Relaxed structures: Im-3m Li(100) on Fd-3m MgCu2(100)

10 cells of Li(100) on 5 of MgCu2(100), with [013] along [01-3]; the film is strained by −0.1% and −0.1% in the plane and +0.4% along its normal. The learned potential PET-MAD placed the film on the substrate, for up to three pairs of terminations. DFT then relaxed up to 6 Å on each side of the interface, with the rest of the substrate held and the rest of the film rigid, and the same atoms of each slab alone.

The interface (Cu70Li70Mg35), relaxed in r2SCAN+rVV10:
175
Lattice="4.9071 9.8142 0 -9.8142 4.9071 0 0 0 35.84" pbc="T T F"
Mg -7.361 4.9 6.624
Mg -2.454 4.9 6.624
Mg -7.361 9.807 6.624
Mg -2.454 9.807 6.624
Mg 2.453 9.807 6.624
Cu 0.003 1.243 7.387
Cu -4.905 3.662 7.386
Cu 0.002 3.662 7.386
Cu -4.905 6.15 7.387
Cu 0.003 6.15 7.387
Cu -4.905 8.569 7.386
Cu 0.002 8.569 7.386
Cu -4.905 11.057 7.387
Cu 0.003 11.057 7.387
Cu -4.905 13.476 7.386
Mg -2.457 2.449 8.261
Mg -7.364 7.356 8.261
Mg -2.457 7.356 8.261
Mg 2.45 7.356 8.261
Mg -2.457 12.263 8.261
Cu -8.591 4.904 9.098
Cu -6.135 4.904 9.09
Cu -3.684 4.904 9.098
Cu -1.228 4.904 9.09
Cu 1.223 4.904 9.098
Cu -6.135 9.811 9.09
Cu -3.684 9.811 9.098
Cu -1.228 9.811 9.09
Cu 1.223 9.811 9.098
Cu 3.679 9.811 9.09
Mg -0.003 2.451 9.969
Mg -4.91 7.359 9.969
Mg -0.003 7.359 9.969
Mg -4.91 12.266 9.969
Mg -0.003 12.266 9.969
Cu -7.361 3.681 10.819
Cu -2.453 3.681 10.819
Cu -7.36 6.128 10.82
Cu -2.453 6.128 10.82
Cu 2.455 6.128 10.82
Cu -7.361 8.588 10.819
Cu -2.453 8.588 10.819
Cu 2.454 8.588 10.819
Cu -2.453 11.035 10.82
Cu 2.455 11.035 10.82
Mg -4.909 4.906 11.684
Mg -0.002 4.906 11.684
Mg -4.909 9.813 11.684
Mg -0.002 9.813 11.684
Mg 4.905 9.813 11.684
Cu -3.68 2.454 12.527
Cu -1.227 2.454 12.527
Cu 1.227 2.454 12.527
Cu -6.134 7.361 12.527
Cu -3.68 7.361 12.527
Cu -1.227 7.361 12.527
Cu 1.227 7.361 12.527
Cu 3.68 7.361 12.527
Cu -3.68 12.268 12.527
Cu -1.227 12.268 12.527
Mg -7.354 4.91 13.389
Mg -2.455 4.91 13.411
Mg 2.447 4.907 13.384
Mg -2.451 9.803 13.399
Mg 2.446 9.819 13.392
Cu -0.001 1.243 14.249
Cu -4.903 11.029 14.245
Cu -4.897 13.497 14.238
Cu -4.907 3.674 14.283
Cu -0.006 3.697 14.272
Cu -4.905 6.121 14.279
Cu -0.004 6.147 14.273
Cu -4.912 8.568 14.255
Cu -0.009 8.592 14.29
Cu 0 11.034 14.289
Mg -2.454 2.454 15.118
Mg -7.353 7.361 15.105
Mg -2.457 7.357 15.141
Mg 2.429 7.372 15.096
Mg -2.442 12.26 15.098
Cu -8.569 4.937 15.936
Cu -6.154 9.799 15.94
Cu 3.677 9.805 15.926
Cu -6.15 4.888 16.015
Cu -3.672 4.903 16.022
Cu -1.228 4.942 16.014
Cu 1.243 4.941 15.985
Cu -3.684 9.775 15.957
Cu -1.254 9.799 16.03
Cu 1.239 9.818 16.03
Mg -4.921 12.255 16.73
Mg 0.03 2.509 16.807
Mg -4.927 7.305 16.858
Mg -0.01 7.369 16.885
Mg -0.006 12.26 16.852
Cu -2.331 1.234 17.713
Cu -2.383 3.633 17.703
Cu -7.397 6.17 17.745
Cu 2.518 6.197 17.687
Cu -7.35 8.58 17.705
Cu 2.564 8.575 17.726
Cu -2.595 11.06 17.698
Cu -2.566 13.463 17.699
Cu -2.484 6.164 17.781
Cu -2.529 8.56 17.794
Li -9.771 4.966 18.229
Li -4.994 9.707 18.257
Li -5 4.869 18.438
Li 0.192 4.962 18.444
Li -0.052 9.801 18.396
Li -4.667 12.281 19.514
Li -3.529 2.282 19.574
Li -1.456 12.219 19.573
Li -0.619 2.452 19.672
Li 1.325 7.513 19.654
Li -2.266 4.768 19.944
Li -4.272 7.23 19.925
Li -1.377 7.439 19.938
Li -7.38 7.559 20.012
Li -2.966 9.98 20.099
Li -6.935 10.369 20.124
Li -7.734 4.753 20.161
Li 2.937 9.674 20.211
Li -0.097 10.21 21.235
Li -4.821 4.077 21.291
Li 0.502 4.823 21.96
Li 0.301 1.31 22.267
Li -5.395 9.294 22.252
Li -5.223 12.734 22.289
Li -2.897 2.066 22.374
Li -6.162 6.138 22.446
Li -1.997 12.202 22.398
Li -2.675 5.569 22.543
Li 1.274 8.087 22.463
Li -2.23 8.679 22.549
Li -1.216 3.413 24.166
Li -4.651 3.904 24.166
Li -8.086 4.395 24.166
Li 2.709 6.358 24.166
Li -0.726 6.848 24.166
Li -4.161 7.339 24.166
Li -7.596 7.83 24.166
Li 3.2 9.793 24.166
Li -0.235 10.283 24.166
Li -3.67 10.774 24.166
Li 0.256 1.454 25.856
Li -3.179 1.945 25.856
Li 0.747 4.889 25.856
Li -2.688 5.38 25.856
Li -6.123 5.87 25.856
Li 1.238 8.324 25.856
Li -2.198 8.815 25.856
Li -5.633 9.305 25.856
Li -1.707 12.249 25.856
Li -5.142 12.74 25.856
Li -1.214 3.423 27.539
Li -4.649 3.914 27.539
Li -8.084 4.404 27.539
Li 2.712 6.367 27.539
Li -0.723 6.858 27.539
Li -4.158 7.349 27.539
Li -7.593 7.839 27.539
Li 3.203 9.802 27.539
Li -0.232 10.293 27.539
Li -3.667 10.784 27.539
Li 0.259 1.461 29.393
Li -3.176 1.952 29.393
Li 0.75 4.896 29.393
Li -2.685 5.387 29.393
Li -6.12 5.877 29.393
Li 1.241 8.331 29.393
Li -2.194 8.822 29.393
Li -5.629 9.312 29.393
Li -1.704 12.257 29.393
Li -5.139 12.747 29.393

The strained slab of Im-3m Li(100) alone (Li70), relaxed in r2SCAN+rVV10:
70
Lattice="4.9071 9.8142 0 -9.8142 4.9071 0 0 0 24" pbc="T T F"
Li 0.256 1.458 6.772
Li -3.179 1.948 6.772
Li 0.747 4.893 6.772
Li -2.688 5.383 6.772
Li -6.123 5.874 6.772
Li 1.238 8.328 6.772
Li -2.197 8.818 6.772
Li -5.632 9.309 6.772
Li -1.706 12.253 6.772
Li -5.142 12.744 6.772
Li -1.217 3.419 8.627
Li -4.652 3.91 8.627
Li -8.087 4.401 8.627
Li 2.709 6.364 8.627
Li -0.726 6.854 8.627
Li -4.161 7.345 8.627
Li -7.596 7.836 8.627
Li 3.2 9.799 8.627
Li -0.235 10.289 8.627
Li -3.67 10.78 8.627
Li 0.254 1.451 10.31
Li -3.181 1.942 10.31
Li 0.745 4.886 10.31
Li -2.69 5.377 10.31
Li -6.125 5.867 10.31
Li 1.235 8.321 10.31
Li -2.2 8.812 10.31
Li -5.635 9.303 10.31
Li -1.709 12.247 10.31
Li -5.144 12.738 10.31
Li -1.219 3.41 12.001
Li -4.654 3.901 12.001
Li -8.089 4.392 12.001
Li 2.707 6.355 12.001
Li -0.728 6.846 12.001
Li -4.163 7.336 12.001
Li -7.598 7.827 12.001
Li 3.198 9.79 12.001
Li -0.238 10.28 12.001
Li -3.672 10.771 12.001
Li 0.254 1.451 13.691
Li -3.181 1.942 13.691
Li 0.744 4.886 13.691
Li -2.691 5.377 13.691
Li -6.126 5.867 13.691
Li 1.235 8.321 13.691
Li -2.2 8.812 13.691
Li -5.635 9.302 13.691
Li -1.709 12.247 13.691
Li -5.144 12.737 13.691
Li -1.216 3.42 15.374
Li -4.651 3.911 15.374
Li -8.086 4.401 15.374
Li 2.71 6.364 15.374
Li -0.725 6.855 15.374
Li -4.16 7.346 15.374
Li -7.595 7.836 15.374
Li 3.2 9.799 15.374
Li -0.235 10.29 15.374
Li -3.67 10.781 15.374
Li 0.257 1.458 17.228
Li -3.178 1.949 17.228
Li 0.748 4.893 17.228
Li -2.688 5.384 17.228
Li -6.123 5.875 17.228
Li 1.238 8.328 17.228
Li -2.197 8.819 17.228
Li -5.632 9.309 17.228
Li -1.706 12.254 17.228
Li -5.141 12.745 17.228

The interface (Cu70Li70Mg35), relaxed in r2SCAN+rVV10:
175
Lattice="4.9071 9.8142 0 -9.8142 4.9071 0 0 0 35.84" pbc="T T F"
Cu -0.004 1.272 6.675
Cu -4.909 3.638 6.675
Cu -0.001 3.638 6.675
Cu -4.911 6.18 6.675
Cu -0.004 6.18 6.675
Cu -4.909 8.545 6.675
Cu -0.001 8.545 6.675
Cu -4.911 11.087 6.675
Cu -0.004 11.087 6.675
Cu -4.909 13.452 6.675
Mg -2.46 2.456 7.343
Mg -7.367 7.363 7.343
Mg -2.46 7.363 7.343
Mg 2.448 7.363 7.343
Mg -2.46 12.27 7.343
Cu -8.588 4.907 8.284
Cu -6.142 4.907 8.278
Cu -3.681 4.908 8.284
Cu -1.235 4.907 8.278
Cu 1.227 4.907 8.284
Cu -6.142 9.814 8.278
Cu -3.681 9.815 8.284
Cu -1.235 9.814 8.278
Cu 1.227 9.815 8.284
Cu 3.673 9.814 8.278
Mg -0.003 2.451 9.146
Mg -4.911 7.359 9.146
Mg -0.003 7.359 9.146
Mg -4.911 12.266 9.146
Mg -0.003 12.266 9.146
Cu -2.455 1.229 9.98
Cu -2.454 3.679 9.981
Cu -7.363 6.136 9.98
Cu -2.455 6.136 9.98
Cu 2.452 6.137 9.98
Cu -7.361 8.586 9.981
Cu -2.454 8.586 9.981
Cu 2.453 8.586 9.981
Cu -2.455 11.044 9.98
Cu -2.454 13.493 9.981
Mg -4.908 4.905 10.859
Mg -0.001 4.905 10.859
Mg -4.908 9.812 10.859
Mg -0.001 9.812 10.859
Mg 4.906 9.812 10.859
Cu -3.68 2.454 11.697
Cu -1.227 2.454 11.697
Cu 1.227 2.454 11.697
Cu -6.134 7.361 11.697
Cu -3.68 7.361 11.697
Cu -1.227 7.361 11.697
Cu 1.227 7.361 11.697
Cu 3.68 7.361 11.697
Cu -3.68 12.268 11.697
Cu -1.227 12.268 11.697
Mg -7.366 4.917 12.578
Mg -2.449 4.884 12.578
Mg 2.441 4.913 12.59
Mg -2.453 9.816 12.552
Mg 2.46 9.812 12.589
Cu -0.015 1.229 13.446
Cu -4.896 3.677 13.426
Cu -4.9 6.129 13.422
Cu -0.008 6.123 13.441
Cu -4.926 8.594 13.412
Cu 0.033 8.576 13.419
Cu 0.023 11.037 13.409
Cu -4.933 11.057 13.415
Cu -4.915 13.503 13.441
Cu -0.004 3.675 13.453
Mg -2.451 2.438 14.338
Mg -2.444 7.336 14.26
Mg -7.376 7.369 14.308
Mg 2.453 7.363 14.335
Mg -2.461 12.287 14.281
Cu -6.14 4.912 15.14
Cu -3.673 9.833 15.076
Cu -1.219 9.814 15.075
Cu -8.588 4.915 15.182
Cu -3.661 4.887 15.165
Cu -1.242 4.886 15.207
Cu 1.219 4.91 15.205
Cu -6.142 9.846 15.165
Cu 1.236 9.801 15.185
Cu 3.666 9.812 15.214
Mg -4.888 7.368 15.928
Mg -0.011 12.25 15.948
Mg -0.025 2.455 16.02
Mg -0.007 7.316 15.976
Mg -4.901 12.293 15.997
Cu -2.448 8.539 16.717
Cu -2.422 11.065 16.783
Cu -7.332 6.169 16.893
Cu -2.469 6.173 16.948
Cu -7.315 8.557 16.889
Cu -2.428 13.47 16.914
Cu -2.487 3.634 17.001
Cu 2.436 6.153 16.971
Cu 2.428 8.56 17
Cu 2.392 11.035 17.024
Mg -4.884 4.901 17.586
Mg -0.134 9.753 17.612
Mg -4.751 9.853 17.589
Mg 4.881 9.789 17.721
Mg -0.093 4.905 17.784
Li 1.079 2.425 18.736
Li -5.716 7.41 18.726
Li -4.244 2.346 18.792
Li 0.857 7.374 18.883
Li -5.952 12.204 18.974
Li -2.65 8.056 19.06
Li -2.613 11.974 19.062
Li -7.178 5.071 19.184
Li -7.229 9.643 19.171
Li -1.531 2.431 19.272
Li -2.673 5.014 19.366
Li 2.34 9.641 19.633
Li -0.857 10.032 20.541
Li -4.424 10.153 20.622
Li -4.19 14.001 20.714
Li -5.294 3.873 20.759
Li -1.049 6.762 20.96
Li -4.601 6.844 21.052
Li -7.733 7.345 21.128
Li 1.863 5.998 21.285
Li -0.237 4.103 21.571
Li -3.603 1.811 22.064
Li -0.55 1.182 22.163
Li 0.916 8.447 22.241
Li -2.349 11.974 22.265
Li -5.742 12.394 22.346
Li -3.111 4.962 22.442
Li -2.704 8.566 22.456
Li -6.089 9.018 22.525
Li -6.726 5.388 22.58
Li -1.755 3.125 24.107
Li -5.19 3.615 24.107
Li 2.171 6.069 24.107
Li -1.264 6.56 24.107
Li -4.699 7.05 24.107
Li -8.134 7.541 24.107
Li 2.662 9.504 24.107
Li -0.774 9.995 24.107
Li -4.209 10.485 24.107
Li -3.718 13.92 24.107
Li -0.282 1.165 25.797
Li 0.208 4.6 25.797
Li -3.227 5.091 25.797
Li -6.662 5.582 25.797
Li 0.699 8.035 25.797
Li -2.736 8.526 25.797
Li -6.171 9.017 25.797
Li 1.19 11.47 25.797
Li -2.245 11.961 25.797
Li -5.68 12.451 25.797
Li -1.752 3.134 27.479
Li -5.187 3.625 27.479
Li 2.174 6.078 27.479
Li -1.261 6.569 27.479
Li -4.696 7.06 27.479
Li -8.131 7.551 27.479
Li 2.664 9.513 27.479
Li -0.771 10.004 27.479
Li -4.206 10.495 27.479
Li -3.715 13.93 27.479
Li -0.279 1.172 29.334
Li 0.212 4.607 29.334
Li -3.224 5.098 29.334
Li -6.659 5.589 29.334
Li 0.702 8.042 29.334
Li -2.733 8.533 29.334
Li -6.168 9.024 29.334
Li 1.193 11.477 29.334
Li -2.242 11.968 29.334
Li -5.677 12.459 29.334
